Relaxed crystal structures

GaS (C2/m), relaxed in HSE06+D3:
{"group": "C2/m", "cell": {"a": 15.641, "b": 3.56, "c": 9.241, "beta": 102.63}, "sites": [["Ga", "4i", 0.069, 0, 0.091], ["Ga", "4i", 0.2478, 0, 0.7025], ["Ga", "4i", 0.3637, 0, 0.5688], ["S", "4i", 0.0459, 0, 0.3348], ["S", "4i", 0.3487, 0, 0.3144], ["S", "4i", 0.3395, 0, 0.9373]]}

Ga3SeS2 (C2/m), relaxed in HSE06+D3:
{"group": "C2/m", "cell": {"a": 15.837, "b": 3.624, "c": 9.356, "beta": 102.86}, "sites": [["Ga", "4i", 0.0686, 0, 0.0899], ["Ga", "4i", 0.2504, 0, 0.7042], ["Ga", "4i", 0.3645, 0, 0.5721], ["S", "4i", 0.0477, 0, 0.3313], ["Se", "4i", 0.3527, 0, 0.309], ["S", "4i", 0.3421, 0, 0.9366]]}

GaS (C2/m), relaxed in HSE06+D3:
{"group": "C2/m", "cell": {"a": 17.699, "b": 3.554, "c": 8.295, "beta": 102.5}, "sites": [["Ga", "4i", 0.0452, 0, 0.1328], ["Ga", "4i", 0.3564, 0, 0.5123], ["Ga", "4i", 0.2795, 0, 0.7191], ["S", "4i", 0.1753, 0, 0.1055], ["S", "4i", 0.1459, 0, 0.6679], ["S", "4i", 0.4748, 0, 0.6997]]}

GaS (P2/m), relaxed in HSE06+D3:
{"group": "P2/m", "cell": {"a": 13.756, "b": 3.558, "c": 8.432, "beta": 124.85}, "sites": [["Ga", "2m", 0.0616, 0, 0.1802], ["Ga", "2n", 0.1671, 0.5, 0.8627], ["Ga", "2n", 0.2803, 0.5, 0.2076], ["Ga", "2m", 0.434, 0, 0.0516], ["S", "2n", 0.0356, 0.5, 0.3309], ["S", "2m", 0.269, 0, 0.3702], ["S", "2n", 0.4645, 0.5, 0.2544], ["S", "2m", 0.2363, 0, 0.7769]]}

Ga3Se2S (C2/m), relaxed in HSE06+D3:
{"group": "C2/m", "cell": {"a": 18.172, "b": 3.671, "c": 8.534, "beta": 103.31}, "sites": [["Ga", "4i", 0.0443, 0, 0.1297], ["Ga", "4i", 0.3554, 0, 0.5148], ["Ga", "4i", 0.2794, 0, 0.7126], ["Se", "4i", 0.1768, 0, 0.1], ["S", "4i", 0.1487, 0, 0.6571], ["Se", "4i", 0.4796, 0, 0.699]]}

Ga3Se2S (C2/m), relaxed in r2SCAN+rVV10:
{"group": "C2/m", "cell": {"a": 18.497, "b": 3.693, "c": 8.731, "beta": 104.61}, "sites": [["Ga", "4i", 0.0437, 0, 0.1292], ["Ga", "4i", 0.3545, 0, 0.5194], ["Ga", "4i", 0.2805, 0, 0.7112], ["Se", "4i", 0.1754, 0, 0.1038], ["S", "4i", 0.1507, 0, 0.6502], ["Se", "4i", 0.4789, 0, 0.7026]]}

Ga2SeS (P2/m), relaxed in r2SCAN+rVV10:
{"group": "P2/m", "cell": {"a": 14.076, "b": 3.668, "c": 8.77, "beta": 124.06}, "sites": [["Ga", "2m", 0.0582, 0, 0.1714], ["Ga", "2n", 0.1659, 0.5, 0.8655], ["Ga", "2n", 0.2744, 0.5, 0.1947], ["Ga", "2m", 0.434, 0, 0.0471], ["S", "2n", 0.0321, 0.5, 0.3134], ["S", "2m", 0.2593, 0, 0.3452], ["Se", "2n", 0.468, 0.5, 0.2589], ["Se", "2m", 0.2337, 0, 0.7664]]}

Ga4Se3S (P2/m), relaxed in HSE06+D3:
{"group": "P2/m", "cell": {"a": 14.091, "b": 3.687, "c": 8.722, "beta": 124.57}, "sites": [["Ga", "2m", 0.0618, 0, 0.1726], ["Ga", "2n", 0.1684, 0.5, 0.8654], ["Ga", "2n", 0.2786, 0.5, 0.1986], ["Ga", "2m", 0.4364, 0, 0.0513], ["Se", "2n", 0.0396, 0.5, 0.3342], ["S", "2m", 0.2635, 0, 0.3472], ["Se", "2n", 0.4719, 0.5, 0.2637], ["Se", "2m", 0.2366, 0, 0.7686]]}
